Relaxed surfaces of Nb9B2N8 (P-6m2)

Miller indices refer to the conventional cell with roughly a = 3.0 Å, c = 26.3 Å. A slab's termination, or an adsorbate's site, needn't be the most stable one. Unless it was free, the lattice is the bulk crystal's, which may come from another functional.

A (10-11) slab (8 B, 32 N and 36 Nb atoms), relaxed in r2SCAN with the first 31 atoms held:
76
Lattice="2.9742 0 0 1.4871 26.4647 0 0 0 25.4183" pbc="T T F"
Nb 1.487 10 10.792
N 2.974 2.802 10.951
Nb 1.487 12.856 11.072
N 2.974 5.628 11.227
Nb 1.487 15.713 11.351
N 2.974 8.485 11.507
B 2.974 26.047 11.499
Nb 1.487 18.569 11.63
N 2.974 11.343 11.786
Nb 1.487 21.428 11.91
N 2.974 14.202 12.066
Nb 1.487 24.291 12.19
N 2.974 17.061 12.346
Nb 2.974 1.171 12.517
N 2.974 19.918 12.625
Nb 2.974 4.034 12.797
N 2.974 22.743 12.901
Nb 2.974 6.893 13.077
B 2.974 25.88 13.208
Nb 2.974 9.749 13.356
N 1.487 2.552 13.515
Nb 2.974 12.606 13.635
N 1.487 5.377 13.791
Nb 2.974 15.462 13.915
N 1.487 8.234 14.07
B 1.487 25.796 14.063
Nb 2.974 18.318 14.194
N 1.487 11.093 14.35
Nb 2.974 21.178 14.474
N 1.487 13.952 14.63
Nb 2.974 24.04 14.753
Nb 2.974 1.652 7.457
Nb 2.974 4.568 7.74
Nb 2.974 7.405 8.003
B 2.974 26.455 7.973
Nb 2.974 10.254 8.273
N 1.487 3.08 8.396
Nb 2.974 13.104 8.551
B 1.487 26.159 8.648
N 1.487 5.891 8.694
Nb 2.974 15.956 8.834
N 1.487 8.744 8.966
Nb 2.974 18.814 9.112
N 1.487 11.596 9.239
Nb 2.974 21.648 9.412
N 1.487 14.451 9.518
Nb 2.974 24.623 9.623
N 1.487 17.304 9.796
Nb 1.487 1.437 9.903
N 1.487 20.164 10.091
Nb 1.487 4.298 10.248
N 1.487 23.005 10.277
Nb 1.487 7.15 10.524
B 1.487 26.153 10.62
N 1.487 16.808 14.892
Nb 1.487 0.918 15.207
N 1.487 19.674 15.168
Nb 1.487 3.795 15.397
N 1.487 22.521 15.479
Nb 1.487 6.649 15.669
N 2.974 2.266 15.874
Nb 1.487 9.494 15.953
B 1.487 25.653 15.955
N 2.974 5.125 16.117
Nb 1.487 12.338 16.232
N 2.974 7.996 16.401
Nb 1.487 15.179 16.504
N 2.974 10.855 16.685
B 2.974 25.393 16.749
Nb 1.487 18.014 16.773
N 2.974 13.709 16.964
Nb 1.487 20.846 17.083
N 2.974 16.565 17.232
Nb 1.487 23.658 17.281
N 2.974 19.417 17.518
N 2.974 22.271 17.824

A (10-12) slab (10 B, 40 N and 45 Nb atoms), relaxed in r2SCAN with the first 44 atoms held:
95
Lattice="2.9742 0 0 0 26.8381 0 0 0 29.3102" pbc="T T F"
N 1.487 22.592 11.809
Nb 0 0.66 11.894
N 0 10.856 12.138
Nb 1.487 15.247 12.122
Nb 0 3.483 12.446
B 1.487 25.684 12.414
N 0 13.675 12.689
Nb 1.487 18.064 12.673
N 1.487 1.939 13.019
Nb 0 6.302 12.997
N 0 16.494 13.241
Nb 1.487 20.883 13.224
B 0 25.52 13.256
Nb 0 9.119 13.548
N 1.487 4.725 13.564
N 0 19.311 13.792
Nb 1.487 23.706 13.776
N 1.487 7.543 14.115
Nb 0 11.936 14.099
N 0 22.097 14.337
Nb 1.487 0.166 14.422
Nb 0 14.753 14.65
N 1.487 10.361 14.666
B 0 25.19 14.942
Nb 1.487 2.989 14.974
N 1.487 13.181 15.217
Nb 0 17.569 15.201
N 0 1.445 15.546
Nb 1.487 5.808 15.525
N 1.487 15.999 15.769
Nb 0 20.388 15.752
B 1.487 25.025 15.784
N 0 4.231 16.091
Nb 1.487 8.625 16.076
N 1.487 18.817 16.32
Nb 0 23.211 16.304
N 0 7.048 16.642
Nb 1.487 11.441 16.627
N 1.487 21.603 16.864
Nb 0 26.51 16.949
N 0 9.867 17.194
Nb 1.487 14.258 17.178
Nb 0 2.494 17.501
B 1.487 24.696 17.469
Nb 0 4.336 7.585
Nb 0 7.24 8.02
N 1.487 2.993 8.074
N 1.487 5.696 8.544
Nb 0 10.094 8.544
N 1.487 8.512 9.08
Nb 0 12.906 9.097
Nb 1.487 1.196 9.378
N 1.487 11.34 9.636
Nb 0 15.729 9.644
B 0 26.314 9.795
Nb 1.487 3.993 9.983
N 1.487 14.161 10.18
Nb 0 18.546 10.195
B 1.487 25.902 10.413
N 0 2.426 10.54
Nb 1.487 6.801 10.489
N 1.487 16.979 10.733
Nb 0 21.357 10.772
Nb 1.487 9.612 11.027
N 0 5.234 11.063
Nb 0 24.276 11.248
N 1.487 19.8 11.292
N 0 8.042 11.594
Nb 1.487 12.428 11.579
N 0 12.686 17.728
Nb 1.487 17.071 17.721
N 1.487 0.848 18.022
Nb 0 5.311 18.073
N 0 15.504 18.276
Nb 1.487 19.891 18.276
N 1.487 3.728 18.354
B 0 24.542 18.405
Nb 0 8.12 18.634
N 0 18.329 18.825
Nb 1.487 22.746 18.816
N 1.487 6.573 18.934
Nb 0 10.928 19.183
N 0 21.137 19.398
N 1.487 9.403 19.492
Nb 1.487 25.893 19.462
Nb 0 13.734 19.725
N 1.487 12.223 20.038
Nb 0 16.533 20.264
B 0 24.292 20.281
N 1.487 15.042 20.582
Nb 0 19.329 20.84
B 1.487 23.916 20.973
N 1.487 17.859 21.136
Nb 0 22.104 21.299
N 1.487 20.681 21.71

A (10-10) slab (8 B, 32 N and 36 Nb atoms), relaxed in r2SCAN with the first 28 atoms held:
76
Lattice="2.9742 0 0 0 26.339 0 0 0 24.2244" pbc="T T F"
Nb 0 1.681 10.824
Nb 0 4.557 10.824
Nb 0 7.429 10.824
Nb 0 10.299 10.824
Nb 0 13.17 10.824
Nb 0 16.04 10.824
Nb 0 18.91 10.824
Nb 0 21.782 10.824
Nb 0 24.658 10.824
B 1.487 0 11.683
N 1.487 3.151 11.683
N 1.487 5.99 11.683
N 1.487 8.861 11.683
N 1.487 11.733 11.683
N 1.487 14.606 11.683
N 1.487 17.478 11.683
N 1.487 20.349 11.683
N 1.487 23.188 11.683
B 0 0 12.542
Nb 1.487 1.681 13.4
Nb 1.487 4.557 13.4
Nb 1.487 7.429 13.4
Nb 1.487 10.299 13.4
Nb 1.487 13.17 13.4
Nb 1.487 16.04 13.4
Nb 1.487 18.91 13.4
Nb 1.487 21.782 13.4
Nb 1.487 24.658 13.4
B 0 0 7.378
Nb 1.487 1.565 8.22
Nb 1.487 24.774 8.22
Nb 1.487 4.556 8.314
Nb 1.487 7.425 8.299
Nb 1.487 10.301 8.293
Nb 1.487 13.17 8.292
Nb 1.487 16.038 8.293
Nb 1.487 18.914 8.299
Nb 1.487 21.783 8.314
N 0 3.148 9.045
N 0 23.191 9.045
B 0 0 9.105
N 0 5.987 9.128
N 0 8.863 9.12
N 0 11.733 9.121
N 0 14.606 9.121
N 0 17.476 9.12
N 0 20.352 9.128
B 1.487 0 9.934
N 0 5.986 14.237
N 0 8.861 14.241
N 0 11.733 14.242
N 0 14.606 14.242
N 0 17.478 14.241
N 0 20.353 14.237
B 0 0 14.274
N 0 3.135 14.255
N 0 23.204 14.255
B 1.487 0 15.168
Nb 0 4.572 16.011
Nb 0 7.443 15.996
Nb 0 10.305 16.005
Nb 0 13.17 16.005
Nb 0 16.034 16.005
Nb 0 18.896 15.996
Nb 0 21.767 16.011
Nb 0 1.684 16.146
Nb 0 24.655 16.146
N 1.487 3.125 16.637
N 1.487 5.977 16.586
N 1.487 8.859 16.592
N 1.487 11.733 16.595
N 1.487 14.606 16.595
N 1.487 17.48 16.592
N 1.487 20.362 16.586
N 1.487 23.214 16.637
B 1.487 0 16.87

A (20-23) slab (18 B, 72 N and 81 Nb atoms), relaxed in r2SCAN with the first 78 atoms held:
171
Lattice="2.9742 0 0 1.4871 53.2418 0 0 0 28.5274" pbc="T T F"
Nb 2.974 33.411 11.63
N 2.974 11.11 11.83
N 2.974 46.443 11.806
N 1.487 29.054 11.858
Nb 1.487 18.336 12.022
Nb 2.974 36.251 12.046
Nb 2.974 0.915 12.07
N 2.974 13.953 12.246
N 2.974 49.251 12.218
B 2.974 25.811 12.25
N 1.487 31.862 12.27
Nb 1.487 21.178 12.439
Nb 2.974 3.761 12.487
Nb 2.974 39.09 12.463
N 2.974 16.794 12.663
N 1.487 34.703 12.687
B 2.974 52.37 12.675
Nb 2.974 6.603 12.904
Nb 1.487 24.024 12.856
Nb 2.974 41.93 12.879
N 1.487 2.246 13.133
N 2.974 19.635 13.08
N 1.487 37.544 13.104
Nb 2.974 9.443 13.32
Nb 1.487 27.349 13.344
Nb 2.974 44.77 13.296
N 1.487 5.055 13.545
N 2.974 22.444 13.492
N 1.487 40.387 13.521
B 1.487 52.245 13.525
Nb 2.974 12.282 13.737
Nb 2.974 47.612 13.713
Nb 1.487 30.195 13.761
B 2.974 25.562 13.949
N 1.487 43.228 13.938
N 1.487 7.895 13.961
Nb 2.974 50.458 14.13
Nb 2.974 15.122 14.154
Nb 1.487 33.037 14.178
N 1.487 10.737 14.378
N 2.974 28.68 14.407
N 1.487 46.069 14.354
Nb 1.487 0.541 14.618
Nb 2.974 17.962 14.57
Nb 1.487 35.877 14.595
N 1.487 13.579 14.795
B 1.487 25.437 14.799
N 2.974 31.489 14.819
N 1.487 48.878 14.766
Nb 1.487 3.387 15.035
Nb 2.974 20.804 14.987
Nb 1.487 38.716 15.011
N 1.487 16.421 15.212
N 2.974 34.329 15.235
B 1.487 51.996 15.224
Nb 2.974 23.65 15.404
Nb 1.487 41.556 15.428
Nb 1.487 6.229 15.452
N 1.487 19.261 15.628
N 2.974 1.872 15.681
N 2.974 37.171 15.652
Nb 1.487 44.396 15.844
Nb 1.487 9.069 15.869
Nb 2.974 26.975 15.892
N 1.487 22.07 16.04
N 2.974 4.681 16.093
N 2.974 40.013 16.069
B 2.974 51.871 16.073
Nb 1.487 11.909 16.285
Nb 2.974 29.821 16.31
Nb 1.487 47.238 16.261
N 2.974 7.521 16.51
B 1.487 25.188 16.498
N 2.974 42.854 16.486
Nb 1.487 14.748 16.702
Nb 2.974 32.663 16.727
Nb 1.487 50.084 16.679
N 2.974 45.695 16.903
Nb 2.974 4.377 7.594
Nb 2.974 7.302 7.888
N 1.487 3.066 8.141
Nb 2.974 10.179 8.276
Nb 1.487 28.071 8.308
N 1.487 5.786 8.483
Nb 2.974 13.014 8.696
B 2.974 26.387 8.745
Nb 1.487 30.967 8.734
N 1.487 8.623 8.885
Nb 2.974 15.857 9.113
Nb 1.487 33.791 9.131
N 1.487 11.475 9.308
N 2.974 29.447 9.319
B 1.487 26.056 9.4
Nb 1.487 1.326 9.538
Nb 2.974 18.699 9.523
Nb 1.487 36.625 9.542
N 1.487 14.318 9.721
N 2.974 32.244 9.749
Nb 1.487 4.154 10.005
Nb 2.974 21.522 9.956
Nb 1.487 39.459 9.957
B 1.487 52.872 10.032
N 1.487 17.157 10.138
N 2.974 35.083 10.158
Nb 2.974 24.474 10.309
Nb 1.487 6.983 10.375
Nb 1.487 42.297 10.375
N 2.974 2.617 10.632
N 1.487 20.002 10.563
N 2.974 37.919 10.572
Nb 2.974 27.74 10.744
B 2.974 52.494 10.675
Nb 1.487 9.815 10.778
Nb 1.487 45.129 10.788
N 1.487 22.831 10.89
N 2.974 5.445 11.023
N 2.974 40.758 10.986
Nb 1.487 12.654 11.196
Nb 2.974 30.58 11.225
Nb 1.487 47.972 11.234
N 2.974 8.274 11.419
B 1.487 25.961 11.377
N 2.974 43.595 11.407
Nb 1.487 15.494 11.613
Nb 1.487 50.908 11.58
N 2.974 10.364 16.909
N 1.487 28.2 16.912
Nb 1.487 17.585 17.111
N 1.487 31.093 17.095
Nb 2.974 35.492 17.172
Nb 2.974 0.156 17.296
N 2.974 13.206 17.326
N 2.974 48.53 17.33
B 2.974 25.079 17.44
Nb 1.487 20.427 17.532
N 1.487 33.96 17.538
Nb 2.974 3.021 17.621
Nb 2.974 38.32 17.591
N 2.974 16.045 17.739
Nb 1.487 23.305 17.937
N 1.487 1.473 18.023
Nb 2.974 5.86 18.029
N 1.487 36.812 17.972
Nb 2.974 41.146 18.003
B 2.974 51.639 17.957
N 2.974 18.893 18.154
N 1.487 4.318 18.402
Nb 2.974 8.69 18.448
Nb 1.487 26.478 18.432
N 1.487 39.654 18.389
Nb 2.974 43.965 18.413
N 2.974 21.724 18.593
B 1.487 51.344 18.737
N 1.487 7.173 18.825
N 1.487 42.494 18.802
Nb 2.974 11.52 18.86
Nb 2.974 46.78 18.856
N 1.487 10.017 19.239
N 1.487 45.333 19.226
Nb 2.974 49.581 19.183
Nb 2.974 14.347 19.271
B 2.974 24.918 19.323
N 1.487 12.854 19.655
Nb 2.974 17.169 19.676
N 1.487 48.169 19.661
B 1.487 24.578 20.035
N 1.487 15.694 20.065
Nb 2.974 19.988 20.119
Nb 2.974 22.782 20.447
N 1.487 18.534 20.484
N 1.487 21.38 20.924

A (10-13) slab (10 B, 40 N and 45 Nb atoms), relaxed in r2SCAN with the first 36 atoms held:
95
Lattice="2.9742 0 0 1.4871 27.4491 0 0 0 26.7964" pbc="T T F"
N 1.487 9.567 11.137
B 2.974 24.79 11.129
N 2.974 0.607 11.192
Nb 2.974 13.941 11.525
Nb 1.487 22.936 11.48
Nb 1.487 4.954 11.573
N 1.487 12.323 11.945
N 2.974 21.283 11.89
N 2.974 3.331 11.992
Nb 2.974 16.695 12.333
Nb 1.487 7.708 12.381
Nb 1.487 26.161 12.426
N 2.974 6.086 12.8
N 1.487 15.079 12.754
B 2.974 24.307 12.777
Nb 2.974 19.451 13.142
Nb 2.974 1.472 13.236
Nb 1.487 10.462 13.189
N 2.974 8.842 13.608
N 1.487 17.834 13.562
B 1.487 24.065 13.601
N 2.974 27.331 13.664
Nb 2.974 4.228 14.045
Nb 1.487 13.216 13.997
Nb 2.974 22.211 13.952
N 2.974 11.598 14.417
N 1.487 20.558 14.361
N 1.487 2.606 14.463
Nb 1.487 15.97 14.805
Nb 2.974 6.982 14.852
Nb 2.974 25.436 14.898
N 2.974 14.354 15.226
B 1.487 23.582 15.248
N 1.487 5.361 15.271
Nb 1.487 18.726 15.613
Nb 2.974 9.736 15.66
Nb 2.974 0.124 7.536
Nb 1.487 8.981 7.618
Nb 2.974 17.961 7.583
B 2.974 25.843 7.737
N 2.974 7.605 7.995
N 1.487 16.576 7.962
Nb 1.487 11.843 8.308
Nb 2.974 20.797 8.265
B 1.487 25.422 8.333
Nb 2.974 2.926 8.356
N 1.487 1.346 8.738
N 2.974 10.259 8.699
N 1.487 19.232 8.678
Nb 1.487 14.687 9.031
Nb 2.974 23.729 9.024
Nb 2.974 5.713 9.085
N 1.487 22.007 9.341
N 1.487 4.095 9.519
N 2.974 13.061 9.455
Nb 1.487 17.411 9.931
Nb 2.974 26.903 9.901
Nb 2.974 8.434 9.97
N 1.487 6.79 10.35
N 2.974 15.769 10.302
B 1.487 25.057 10.284
Nb 2.974 11.189 10.725
Nb 1.487 20.171 10.679
Nb 1.487 2.207 10.771
N 2.974 18.567 11.122
Nb 1.487 0.756 15.684
N 2.974 17.105 16.019
N 1.487 8.112 16.07
N 1.487 26.647 16.087
B 2.974 23.345 16.163
Nb 2.974 12.5 16.417
Nb 1.487 21.503 16.417
Nb 1.487 3.522 16.465
N 1.487 10.878 16.841
N 2.974 19.847 16.841
N 2.974 1.898 16.878
Nb 2.974 15.224 17.311
Nb 1.487 6.261 17.369
Nb 1.487 24.642 17.512
N 1.487 13.563 17.645
N 2.974 4.582 17.695
B 2.974 22.837 17.929
Nb 1.487 9.007 18.138
Nb 2.974 17.943 18.109
Nb 0 0.004 18.173
N 2.974 7.453 18.319
N 1.487 16.403 18.267
N 2.974 25.933 18.391
B 1.487 22.481 18.663
Nb 2.974 2.765 18.829
Nb 1.487 11.763 18.793
Nb 2.974 20.647 18.824
N 1.487 1.298 19.096
N 2.974 10.295 19.065
N 1.487 19.165 19.097

A (20-21) slab (16 B, 64 N and 72 Nb atoms), relaxed in r2SCAN with the first 61 atoms held:
152
Lattice="2.9742 0 0 1.4871 52.741 0 0 0 25.6923" pbc="T T F"
Nb 1.487 18.761 10.804
N 2.974 2.98 10.892
Nb 1.487 21.631 10.944
N 2.974 5.815 11.031
Nb 1.487 24.503 11.085
N 2.974 8.683 11.171
Nb 1.487 27.86 11.249
N 2.974 11.551 11.311
Nb 1.487 30.733 11.389
N 2.974 14.421 11.451
Nb 1.487 33.602 11.53
N 2.974 17.289 11.592
B 2.974 52.531 11.596
N 2.974 20.157 11.732
Nb 1.487 36.469 11.67
Nb 1.487 39.336 11.81
N 2.974 22.992 11.871
B 2.974 26.14 12.025
Nb 1.487 42.202 11.95
Nb 1.487 45.069 12.09
N 2.974 29.288 12.178
Nb 1.487 47.938 12.231
N 2.974 32.123 12.317
Nb 1.487 50.811 12.371
Nb 2.974 1.427 12.535
N 2.974 34.99 12.457
N 2.974 37.859 12.598
Nb 2.974 4.3 12.676
N 2.974 40.728 12.738
Nb 2.974 7.169 12.816
B 1.487 26.098 12.882
N 2.974 43.597 12.878
Nb 2.974 10.036 12.956
N 2.974 46.464 13.018
Nb 2.974 12.902 13.096
Nb 2.974 15.769 13.237
N 2.974 49.3 13.157
B 2.974 52.447 13.311
Nb 2.974 18.636 13.377
N 1.487 2.854 13.465
Nb 2.974 21.505 13.517
N 1.487 5.69 13.603
N 1.487 8.557 13.744
Nb 2.974 24.377 13.658
Nb 2.974 27.735 13.822
N 1.487 11.426 13.884
N 1.487 14.295 14.024
Nb 2.974 30.607 13.962
Nb 2.974 33.477 14.102
N 1.487 17.163 14.164
Nb 2.974 36.343 14.243
B 1.487 52.406 14.168
N 1.487 20.031 14.305
N 1.487 22.866 14.443
Nb 2.974 39.21 14.383
Nb 2.974 42.076 14.523
B 1.487 26.014 14.597
Nb 2.974 44.943 14.663
N 1.487 29.162 14.751
Nb 2.974 47.812 14.803
N 1.487 31.997 14.89
Nb 2.974 1.663 7.457
Nb 2.974 4.589 7.6
Nb 2.974 7.437 7.725
B 1.487 26.35 7.725
Nb 2.974 10.296 7.864
Nb 2.974 13.156 8.003
B 1.487 0.027 8.054
Nb 2.974 16.018 8.142
N 1.487 3.134 8.327
Nb 2.974 18.887 8.282
Nb 2.974 21.753 8.437
N 1.487 5.957 8.488
Nb 2.974 24.746 8.489
N 1.487 8.822 8.625
Nb 2.974 27.872 8.642
B 1.487 52.507 8.743
N 1.487 11.683 8.763
N 1.487 14.547 8.901
Nb 2.974 30.856 8.882
N 1.487 17.411 9.037
Nb 2.974 33.722 9.007
Nb 2.974 36.594 9.142
N 1.487 20.284 9.181
N 1.487 23.123 9.237
Nb 2.974 39.458 9.28
B 1.487 26.266 9.45
Nb 2.974 42.321 9.425
N 1.487 29.414 9.544
Nb 2.974 45.192 9.564
Nb 2.974 48.036 9.725
N 1.487 32.245 9.766
Nb 2.974 51.019 9.791
Nb 1.487 1.566 9.911
N 1.487 35.118 9.897
N 1.487 37.984 10.04
Nb 1.487 4.441 10.117
N 1.487 40.852 10.18
Nb 1.487 7.303 10.254
B 2.974 26.225 10.278
N 1.487 43.716 10.319
Nb 1.487 10.165 10.395
Nb 1.487 13.03 10.533
N 1.487 46.587 10.476
N 1.487 49.434 10.521
Nb 1.487 15.896 10.673
B 1.487 52.597 10.712
Nb 2.974 50.689 14.916
N 1.487 34.864 15.013
Nb 1.487 1.309 15.23
N 1.487 37.733 15.153
Nb 1.487 4.192 15.285
N 1.487 40.601 15.293
Nb 1.487 7.057 15.417
N 1.487 43.468 15.433
B 2.974 25.969 15.5
Nb 1.487 9.915 15.563
N 1.487 46.345 15.57
Nb 1.487 12.775 15.705
N 1.487 49.206 15.73
N 2.974 2.686 15.835
Nb 1.487 15.636 15.845
N 2.974 5.555 15.939
Nb 1.487 18.495 15.977
N 2.974 8.438 16.083
Nb 1.487 21.361 16.13
B 1.487 52.356 16.056
N 2.974 11.311 16.227
N 2.974 14.18 16.367
Nb 1.487 24.241 16.396
N 2.974 17.051 16.504
N 2.974 19.93 16.64
Nb 1.487 27.601 16.561
Nb 1.487 30.493 16.576
Nb 1.487 33.358 16.7
N 2.974 22.779 16.821
Nb 1.487 36.213 16.843
B 2.974 52.126 16.857
Nb 1.487 39.068 16.983
N 2.974 29.015 17.126
Nb 1.487 41.919 17.119
B 2.974 25.886 17.199
N 2.974 31.867 17.223
Nb 1.487 44.764 17.253
N 2.974 34.744 17.362
Nb 1.487 47.608 17.422
N 2.974 37.61 17.505
Nb 1.487 50.426 17.472
N 2.974 40.473 17.645
N 2.974 43.338 17.781
N 2.974 46.203 17.928
N 2.974 49.069 18.087

A (10-19) slab (12 B, 48 N and 54 Nb atoms), relaxed in r2SCAN with the first 38 atoms held:
114
Lattice="2.9742 0 0 1.4871 35.0876 0 0 0 25.2407" pbc="T T F"
N 2.974 9.603 11.315
N 1.487 13.435 11.257
N 2.974 1.888 11.388
N 1.487 5.746 11.352
B 2.974 17.503 11.406
N 2.974 33.117 11.423
N 2.974 25.403 11.496
N 1.487 29.26 11.459
Nb 1.487 11.246 11.618
Nb 2.974 15.107 11.584
N 1.487 21.57 11.554
Nb 1.487 3.532 11.691
Nb 2.974 7.388 11.653
Nb 1.487 34.763 11.728
Nb 2.974 23.192 11.838
Nb 1.487 27.051 11.803
Nb 2.974 30.907 11.765
Nb 1.487 19.332 11.871
B 1.487 16.936 12.05
N 1.487 7.901 13.249
N 2.974 11.734 13.191
N 1.487 0.186 13.321
N 2.974 4.044 13.285
B 1.487 15.801 13.339
N 1.487 23.701 13.43
N 2.974 27.558 13.393
N 1.487 31.416 13.357
Nb 1.487 13.405 13.518
N 2.974 19.868 13.488
Nb 2.974 1.83 13.624
Nb 1.487 5.686 13.587
Nb 2.974 9.544 13.551
Nb 2.974 25.349 13.736
Nb 1.487 29.205 13.699
Nb 2.974 33.061 13.661
Nb 2.974 17.63 13.805
Nb 1.487 21.491 13.772
B 2.974 15.234 13.984
N 1.487 16.932 7.513
B 2.974 21.109 7.455
N 2.974 5.406 7.636
N 1.487 9.278 7.593
N 2.974 13.128 7.557
N 1.487 1.556 7.671
Nb 2.974 18.51 7.748
N 2.974 28.933 7.748
N 1.487 32.782 7.709
Nb 2.974 10.695 7.832
Nb 1.487 14.585 7.803
B 1.487 20.421 7.791
N 1.487 25.107 7.773
Nb 2.974 2.982 7.912
Nb 1.487 6.835 7.874
Nb 2.974 34.213 7.948
Nb 1.487 22.809 7.963
Nb 2.974 26.555 8.02
Nb 1.487 30.358 7.985
N 2.974 15.137 9.334
N 2.974 7.426 9.427
N 1.487 11.285 9.386
B 1.487 19.285 9.416
N 1.487 3.568 9.467
N 2.974 30.947 9.539
N 1.487 34.799 9.502
Nb 1.487 16.844 9.595
N 2.974 23.283 9.621
N 1.487 27.108 9.576
Nb 1.487 9.081 9.719
Nb 2.974 12.945 9.671
Nb 1.487 1.367 9.796
Nb 2.974 5.224 9.759
Nb 2.974 21.094 9.836
Nb 1.487 32.6 9.833
Nb 1.487 24.914 9.905
Nb 2.974 28.753 9.877
B 2.974 18.695 10.069
N 1.487 2.325 15.23
N 2.974 6.17 15.195
N 1.487 10.024 15.187
B 2.974 14.064 15.273
N 1.487 25.853 15.342
N 2.974 29.708 15.304
N 1.487 33.563 15.268
N 1.487 18.152 15.436
N 2.974 21.999 15.374
Nb 2.974 3.984 15.512
Nb 1.487 7.821 15.475
Nb 2.974 11.701 15.489
Nb 1.487 0.137 15.552
Nb 2.974 27.516 15.627
Nb 1.487 31.372 15.59
Nb 2.974 19.804 15.705
Nb 1.487 23.662 15.664
Nb 1.487 15.917 15.782
B 1.487 13.475 16.015
N 1.487 4.448 17.042
N 2.974 8.241 17.025
N 2.974 0.608 17.082
N 2.974 31.843 17.12
N 1.487 20.283 17.218
N 2.974 24.132 17.191
N 1.487 27.989 17.156
Nb 1.487 9.905 17.349
N 2.974 16.463 17.286
Nb 1.487 2.312 17.389
Nb 2.974 6.133 17.37
Nb 1.487 33.553 17.423
B 1.487 12.293 17.531
Nb 2.974 21.988 17.533
Nb 1.487 25.844 17.497
Nb 2.974 29.7 17.46
Nb 2.974 14.103 17.609
Nb 1.487 18.117 17.572
B 2.974 11.618 17.931

A (20-29) slab (18 B, 72 N and 81 Nb atoms), relaxed in r2SCAN with the first 57 atoms held:
171
Lattice="2.9742 0 0 1.4871 57.5532 0 0 0 24.6938" pbc="T T F"
B 1.487 26.529 10.926
Nb 2.974 24.645 11.035
Nb 2.974 12.054 11.123
Nb 1.487 18.345 11.077
Nb 2.974 37.685 11.146
Nb 1.487 43.976 11.1
Nb 2.974 50.27 11.056
Nb 1.487 5.763 11.168
N 1.487 22.953 11.229
Nb 1.487 31.391 11.19
Nb 1.487 57.016 11.21
N 1.487 10.393 11.33
N 2.974 16.689 11.286
N 2.974 42.318 11.308
N 1.487 48.612 11.264
B 2.974 55.132 11.319
N 2.974 4.1 11.375
N 2.974 29.759 11.41
N 1.487 36.023 11.352
B 1.487 54.787 12.105
Nb 1.487 20.975 12.234
Nb 2.974 52.903 12.214
Nb 1.487 8.39 12.324
Nb 2.974 14.681 12.279
Nb 1.487 34.02 12.347
Nb 2.974 40.312 12.302
Nb 1.487 46.603 12.256
Nb 2.974 2.096 12.369
N 2.974 19.317 12.443
Nb 2.974 27.721 12.389
N 1.487 51.21 12.407
N 2.974 6.727 12.531
N 1.487 13.023 12.487
B 1.487 25.837 12.498
N 1.487 38.651 12.509
N 2.974 44.947 12.465
N 1.487 0.464 12.589
N 2.974 32.357 12.553
B 2.974 25.491 13.284
Nb 2.974 17.308 13.435
Nb 1.487 23.607 13.393
Nb 1.487 49.233 13.413
Nb 2.974 4.725 13.526
Nb 1.487 11.016 13.48
Nb 2.974 30.354 13.548
Nb 1.487 36.647 13.503
Nb 2.974 42.939 13.458
N 1.487 15.652 13.644
N 2.974 21.915 13.586
N 2.974 47.575 13.622
Nb 2.974 55.979 13.568
N 1.487 3.062 13.732
N 2.974 9.356 13.688
N 2.974 34.985 13.71
N 1.487 41.281 13.666
B 1.487 54.095 13.677
N 1.487 28.722 13.767
B 1.487 56.793 7.291
Nb 2.974 54.984 7.584
Nb 2.974 16.554 7.709
Nb 1.487 22.845 7.664
B 1.487 27.995 7.7
Nb 2.974 29.737 7.729
Nb 2.974 42.193 7.73
Nb 1.487 48.49 7.687
Nb 2.974 4.034 7.78
Nb 1.487 10.27 7.752
Nb 1.487 35.915 7.776
N 1.487 53.414 7.808
N 1.487 15.121 7.915
N 2.974 21.396 7.876
N 1.487 40.758 7.937
N 2.974 47.057 7.892
N 1.487 2.588 7.963
N 2.974 8.838 7.959
N 2.974 34.49 7.985
B 2.974 27.49 8.249
Nb 1.487 0.514 8.609
Nb 2.974 19.372 8.709
Nb 1.487 25.703 8.698
Nb 2.974 45.017 8.733
Nb 1.487 51.343 8.666
Nb 2.974 6.811 8.798
Nb 1.487 13.091 8.754
N 2.974 23.965 8.832
Nb 2.974 32.479 8.826
Nb 1.487 38.728 8.778
N 1.487 17.724 8.91
N 1.487 43.365 8.933
N 2.974 49.665 8.881
B 1.487 56.219 8.945
N 1.487 5.161 9.007
N 2.974 11.44 8.955
N 1.487 30.845 9.032
N 2.974 37.079 8.981
B 2.974 55.87 9.728
Nb 1.487 53.958 9.837
Nb 2.974 21.994 9.916
Nb 2.974 47.637 9.944
Nb 1.487 3.112 10.037
Nb 2.974 9.423 10.013
Nb 1.487 15.709 9.969
Nb 1.487 28.781 9.984
Nb 2.974 35.061 10.041
Nb 1.487 41.344 9.99
N 2.974 52.235 10.04
N 2.974 14.017 10.138
N 1.487 20.304 10.093
B 2.974 26.895 10.113
N 1.487 45.945 10.114
N 2.974 1.478 10.215
N 1.487 7.732 10.184
N 1.487 33.375 10.214
N 2.974 39.651 10.161
B 2.974 53.737 14.547
Nb 2.974 7.373 14.635
Nb 1.487 13.664 14.589
Nb 2.974 19.964 14.56
Nb 1.487 39.293 14.612
Nb 2.974 45.572 14.561
Nb 1.487 51.878 14.563
Nb 1.487 1.093 14.682
Nb 2.974 33 14.657
N 1.487 5.702 14.848
N 2.974 11.992 14.8
N 1.487 18.281 14.764
B 2.974 24.751 14.841
Nb 1.487 26.663 14.758
N 2.974 37.621 14.823
N 1.487 43.906 14.779
N 2.974 50.175 14.774
N 1.487 31.328 14.866
N 1.487 57.038 14.886
B 1.487 24.398 15.674
Nb 1.487 16.265 15.839
Nb 2.974 48.137 15.827
Nb 1.487 3.688 15.933
Nb 2.974 9.976 15.882
N 2.974 14.568 15.942
N 1.487 20.819 15.923
Nb 2.974 35.602 15.905
Nb 1.487 41.892 15.859
N 1.487 46.463 15.912
N 2.974 1.996 16.043
N 1.487 8.281 15.988
Nb 2.974 22.547 15.961
Nb 1.487 29.287 15.952
N 1.487 33.901 16.013
N 2.974 40.197 15.965
Nb 1.487 54.844 16.043
N 2.974 27.582 16.088
B 2.974 53.012 16.231
Nb 1.487 18.911 16.828
Nb 1.487 44.54 16.834
Nb 2.974 50.728 16.845
Nb 1.487 6.341 16.9
N 1.487 11.108 16.925
Nb 2.974 12.628 16.853
N 2.974 17.381 16.888
Nb 1.487 31.953 16.916
N 1.487 36.734 16.947
Nb 2.974 38.256 16.875
N 2.974 43.019 16.905
N 1.487 49.201 16.924
B 1.487 52.569 16.92
Nb 1.487 57.544 16.932
N 2.974 4.821 16.974
N 2.974 30.425 16.988
Nb 2.974 25.471 17.053
N 2.974 56.121 17.068
B 1.487 23.79 17.267
